Relaxed crystal structures

Y2Os (I4/mmm), relaxed in r2SCAN:
{"group": "I4/mmm", "cell": {"a": 3.401, "c": 13.24}, "sites": [["Y", "4e", 0, 0, 0.3757], ["Os", "2a", 0, 0, 0]]}

TiMo2 (I4/mmm), relaxed in r2SCAN:
{"group": "I4/mmm", "cell": {"a": 3.136, "c": 9.575}, "sites": [["Mo", "4e", 0, 0, 0.3264], ["Ti", "2a", 0, 0, 0]]}

Mo2Al (I4/mmm), relaxed in r2SCAN:
{"group": "I4/mmm", "cell": {"a": 3.224, "c": 8.915}, "sites": [["Mo", "4e", 0, 0, 0.3234], ["Al", "2a", 0, 0, 0]]}

LuC2 (I4/mmm), relaxed in r2SCANh:
{"group": "I4/mmm", "cell": {"a": 3.565, "c": 6.017}, "sites": [["C", "4e", 0, 0, 0.3925], ["Lu", "2a", 0, 0, 0]]}
